Relaxed crystal structures

Ga4GeSb2Se (I-42m), relaxed in HSE06+D3:
{"group": "I-42m", "cell": {"a": 5.872, "c": 11.766}, "sites": [["Ga", "8i", 0.2405, 0.2405, 0.118], ["Ge", "2a", 0, 0, 0], ["Sb", "4d", 0, 0.5, 0.25], ["Se", "2b", 0, 0, 0.5]]}
